Relaxed structures: Cmcm ZrSi2(021) on P63/mmc Mg(10-11)

5 cells of ZrSi2(021) on 8 of Mg(10-11), with [3-12] along [4-51-3]; the film is strained by −0.7% and −1.8% in the plane and +0.8% along its normal. The learned potential PET-MAD placed the film on the substrate, for up to three pairs of terminations. DFT then relaxed up to 6 Å on each side of the interface, with the rest of the substrate held and the rest of the film rigid, and the same atoms of each slab alone.

The interface (80 Mg, 80 Si and 40 Zr atoms), relaxed in r2SCAN+rVV10:
200
Lattice="-7.8544 -5.9012 0 9.4253 -11.8023 0 0 0 38.4" pbc="T T F"
Mg 1.575 -16.205 7.295
Mg -3.138 -10.304 7.295
Mg 0.004 -10.304 7.295
Mg 3.146 -10.304 7.295
Mg 6.287 -10.304 7.295
Mg -4.709 -4.403 7.295
Mg -1.567 -4.403 7.295
Mg 1.575 -4.403 7.295
Mg -1.567 -13.017 7.641
Mg 1.575 -13.017 7.641
Mg 4.716 -13.017 7.641
Mg -6.28 -7.115 7.641
Mg -3.138 -7.115 7.641
Mg 0.004 -7.115 7.641
Mg 3.145 -7.115 7.641
Mg -1.567 -1.214 7.641
Mg 0.004 -14.872 9.678
Mg 3.146 -14.872 9.678
Mg -4.709 -8.971 9.678
Mg -1.567 -8.971 9.678
Mg 1.575 -8.971 9.678
Mg 4.716 -8.97 9.678
Mg -3.138 -3.069 9.678
Mg 0.004 -3.069 9.678
Mg 1.572 -17.617 10.099
Mg -3.141 -11.716 10.099
Mg 0.001 -11.716 10.099
Mg 3.143 -11.716 10.099
Mg 6.285 -11.716 10.099
Mg -4.712 -5.815 10.099
Mg -1.57 -5.815 10.099
Mg 1.572 -5.815 10.099
Mg -1.571 -13.568 12.106
Mg 1.571 -13.568 12.106
Mg 4.713 -13.568 12.106
Mg -6.284 -7.667 12.106
Mg -3.142 -7.667 12.106
Mg 0 -7.667 12.106
Mg 3.142 -7.667 12.106
Mg -1.571 -1.766 12.106
Mg 3.142 -16.309 12.508
Mg -1.571 -10.408 12.508
Mg 1.571 -10.408 12.508
Mg 4.713 -10.408 12.508
Mg 7.854 -10.408 12.508
Mg -3.142 -4.507 12.508
Mg 0 -4.507 12.508
Mg 3.142 -4.507 12.508
Mg 0.028 -0.352 14.447
Mg 6.41 -12.313 14.473
Mg -4.766 -6.371 14.47
Mg -1.568 -6.322 14.468
Mg 3.191 -12.261 14.581
Mg 0.001 -12.208 14.639
Mg 1.568 -6.252 14.642
Mg 3.111 -9.09 14.787
Mg 0.019 -9.022 14.831
Mg 4.722 -6.375 14.805
Mg 1.576 -14.935 14.923
Mg -3.216 -9.083 14.911
Mg 6.268 -9.138 14.928
Mg 1.421 -3.203 14.887
Mg -1.665 -3.309 14.987
Mg 4.673 -14.988 15.053
Mg 1.696 -10.86 16.936
Mg -1.508 -10.478 16.929
Mg -3.295 -5.386 16.872
Mg 5.158 -11.702 16.986
Mg -4.956 -7.977 17.12
Mg -6.3 -5.143 17.131
Mg -0.627 -1.432 17.053
Mg -1.369 -7.48 17.184
Mg 7.94 -10.227 17.251
Mg 1.55 -7.788 17.269
Mg 4.411 -8.808 17.368
Mg -0.714 -13.182 17.538
Mg 3.479 -5.272 17.547
Mg 0.128 -4.557 17.518
Mg 2.741 -13.76 17.652
Mg -3.298 -2.717 17.766
Si -3.12 -8.63 18.848
Si 7.109 -12.144 18.874
Si 3.62 -10.901 18.911
Si 0.225 -9.615 18.875
Si -6.676 -7.311 18.948
Si -2.001 -5.047 19.309
Si 3.994 -15.641 19.389
Si 0.557 -14.517 19.447
Si 4.939 -7.35 19.438
Si 1.499 -6.184 19.413
Zr 4.823 -13.12 20.107
Zr 1.359 -11.966 20.061
Zr -2.028 -10.8 20.095
Zr 2.356 -3.674 20.066
Zr -1.099 -2.528 20.075
Zr 1.598 -16.94 20.199
Zr 5.981 -9.871 20.163
Zr 2.544 -8.66 20.206
Zr -0.889 -7.475 20.237
Zr -4.356 -6.316 20.157
Si 2.5 -14.368 20.922
Si -0.962 -13.212 20.914
Si 3.444 -6.085 20.927
Si -0.017 -4.912 20.89
Si -3.463 -3.749 20.883
Si -3.268 -8.742 21.241
Si 7.077 -12.305 21.267
Si 3.6 -11.111 21.276
Si 0.186 -9.912 21.254
Si 1.112 -1.683 21.292
Si 7.786 -10.255 22.201
Si 4.343 -9.07 22.206
Si 0.893 -7.887 22.225
Si -2.579 -6.71 22.211
Si -6.016 -5.526 22.199
Si 4.501 -14.158 22.628
Si 1.044 -12.973 22.622
Si -2.408 -11.795 22.63
Si 1.983 -4.707 22.61
Si -1.473 -3.534 22.61
Zr 5.386 -11.605 23.274
Zr 1.931 -10.422 23.279
Zr -1.522 -9.243 23.272
Zr -4.971 -8.064 23.271
Zr -0.582 -0.983 23.273
Zr 2.144 -15.368 23.553
Zr 6.547 -8.288 23.558
Zr 3.095 -7.1 23.56
Zr -0.365 -5.917 23.554
Zr -3.821 -4.739 23.552
Si 6.496 -13.985 24.245
Si 3.04 -12.805 24.245
Si -0.416 -11.625 24.245
Si -3.872 -10.444 24.245
Si 0.526 -3.363 24.245
Si 7.603 -10.798 24.586
Si 4.147 -9.618 24.586
Si 0.691 -8.438 24.586
Si -2.765 -7.258 24.586
Si -6.221 -6.077 24.586
Si 3.92 -15.828 25.548
Si 0.464 -14.648 25.548
Si 4.863 -7.567 25.548
Si 1.407 -6.386 25.548
Si -2.049 -5.206 25.548
Si 5.029 -12.638 25.888
Si 1.573 -11.458 25.888
Si -1.882 -10.278 25.888
Si 2.516 -3.196 25.888
Si -0.94 -2.016 25.888
Zr 1.515 -17.178 26.561
Zr 5.913 -10.097 26.561
Zr 2.457 -8.917 26.561
Zr -0.999 -7.736 26.561
Zr -4.455 -6.556 26.561
Zr 2.683 -13.829 26.829
Zr -0.773 -12.648 26.829
Zr 3.626 -5.567 26.829
Zr 0.17 -4.387 26.829
Zr -3.286 -3.207 26.829
Si 7.017 -12.483 27.507
Si 3.561 -11.302 27.507
Si 0.105 -10.122 27.507
Si -3.351 -8.942 27.507
Si 1.047 -1.861 27.507
Si 0.261 -15.228 27.928
Si 4.659 -8.147 27.928
Si 1.203 -6.967 27.928
Si -2.253 -5.787 27.928
Si -5.709 -4.606 27.928
Si 4.438 -14.343 28.852
Si 0.982 -13.162 28.852
Si -2.474 -11.982 28.852
Si 1.925 -4.901 28.852
Si -1.531 -3.72 28.852
Si 5.573 -11.069 29.231
Si 2.117 -9.889 29.231
Si -1.339 -8.708 29.231
Si -4.795 -7.528 29.231
Si -0.397 -0.447 29.231
Zr 2.068 -15.592 29.945
Zr 6.467 -8.51 29.945
Zr 3.011 -7.33 29.945
Zr -0.445 -6.15 29.945
Zr -3.901 -4.97 29.945
Zr 6.673 -13.474 30.112
Zr 3.217 -12.294 30.112
Zr -0.239 -11.114 30.112
Zr -3.695 -9.933 30.112
Zr 0.703 -2.852 30.112
Si 7.524 -11.007 30.72
Si 4.068 -9.827 30.72
Si 0.612 -8.647 30.72
Si -2.844 -7.467 30.72
Si -6.3 -6.286 30.72
Si 4.374 -14.531 31.186
Si 0.918 -13.35 31.186
Si -2.538 -12.17 31.186
Si 1.861 -5.089 31.186
Si -1.595 -3.909 31.186

The strained slab of Cmcm ZrSi2(021) alone (80 Si and 40 Zr atoms), relaxed in r2SCAN+rVV10:
120
Lattice="-7.8544 -5.9012 0 9.4253 -11.8023 0 0 0 25.6" pbc="T T F"
Si 7.158 -12.084 6.678
Si 3.702 -10.904 6.678
Si 0.246 -9.723 6.678
Si -3.21 -8.543 6.678
Si -6.666 -7.363 6.678
Si 4 -15.634 7.097
Si 0.543 -14.454 7.097
Si 4.942 -7.372 7.097
Si 1.486 -6.192 7.097
Si -1.97 -5.012 7.097
Zr 4.851 -13.159 7.766
Zr 1.395 -11.979 7.766
Zr -2.061 -10.799 7.766
Zr 2.338 -3.717 7.766
Zr -1.118 -2.537 7.766
Zr 1.587 -16.965 7.945
Zr 5.986 -9.883 7.945
Zr 2.53 -8.703 7.945
Zr -0.926 -7.523 7.945
Zr -4.382 -6.343 7.945
Si 2.489 -14.398 8.619
Si -0.966 -13.218 8.619
Si 3.432 -6.137 8.619
Si -0.024 -4.957 8.619
Si -3.48 -3.776 8.619
Si 7.091 -12.269 9.005
Si 3.635 -11.088 9.005
Si 0.179 -9.908 9.005
Si -3.276 -8.728 9.005
Si 1.122 -1.646 9.005
Si 7.804 -10.22 9.937
Si 4.348 -9.04 9.937
Si 0.892 -7.86 9.937
Si -2.564 -6.679 9.937
Si -6.02 -5.499 9.937
Si 4.493 -14.167 10.341
Si 1.037 -12.986 10.341
Si -2.419 -11.806 10.341
Si 1.979 -4.725 10.341
Si -1.477 -3.545 10.341
Zr 5.382 -11.624 11.011
Zr 1.926 -10.444 11.011
Zr -1.53 -9.263 11.011
Zr -4.985 -8.083 11.011
Zr -0.587 -1.002 11.011
Zr 2.143 -15.371 11.313
Zr 6.542 -8.29 11.313
Zr 3.086 -7.109 11.313
Zr -0.37 -5.929 11.313
Zr -3.826 -4.749 11.313
Si 6.487 -14.003 11.982
Si 3.031 -12.823 11.982
Si -0.424 -11.642 11.982
Si -3.88 -10.462 11.982
Si 0.518 -3.381 11.982
Si 7.595 -10.816 12.323
Si 4.139 -9.636 12.323
Si 0.683 -8.456 12.323
Si -2.773 -7.275 12.323
Si -6.229 -6.095 12.323
Si 3.912 -15.846 13.285
Si 0.456 -14.666 13.285
Si 4.854 -7.585 13.285
Si 1.398 -6.404 13.285
Si -2.057 -5.224 13.285
Si 5.021 -12.656 13.626
Si 1.565 -11.476 13.626
Si -1.891 -10.296 13.626
Si 2.508 -3.214 13.626
Si -0.948 -2.034 13.626
Zr 1.506 -17.196 14.299
Zr 5.905 -10.115 14.299
Zr 2.449 -8.934 14.299
Zr -1.007 -7.754 14.299
Zr -4.463 -6.574 14.299
Zr 2.675 -13.846 14.566
Zr -0.781 -12.666 14.566
Zr 3.618 -5.585 14.566
Zr 0.162 -4.405 14.566
Zr -3.294 -3.224 14.566
Si 7.008 -12.501 15.244
Si 3.553 -11.32 15.244
Si 0.097 -10.14 15.244
Si -3.359 -8.96 15.244
Si 1.039 -1.878 15.244
Si 0.253 -15.246 15.665
Si 4.651 -8.165 15.665
Si 1.195 -6.985 15.665
Si -2.261 -5.804 15.665
Si -5.717 -4.624 15.665
Si 4.43 -14.36 16.589
Si 0.974 -13.18 16.589
Si -2.482 -12 16.589
Si 1.916 -4.919 16.589
Si -1.54 -3.738 16.589
Si 5.565 -11.087 16.969
Si 2.108 -9.907 16.969
Si -1.347 -8.726 16.969
Si -4.803 -7.546 16.969
Si -0.405 -0.465 16.969
Zr 2.06 -15.61 17.683
Zr 6.459 -8.528 17.683
Zr 3.003 -7.348 17.683
Zr -0.453 -6.168 17.683
Zr -3.909 -4.988 17.683
Zr 6.664 -13.492 17.849
Zr 3.208 -12.312 17.849
Zr -0.248 -11.131 17.849
Zr -3.704 -9.951 17.849
Zr 0.695 -2.87 17.849
Si 7.516 -11.025 18.457
Si 4.06 -9.845 18.457
Si 0.604 -8.665 18.457
Si -2.852 -7.484 18.457
Si -6.308 -6.304 18.457
Si 4.366 -14.548 18.923
Si 0.91 -13.368 18.923
Si -2.546 -12.188 18.923
Si 1.853 -5.107 18.923
Si -1.603 -3.926 18.923
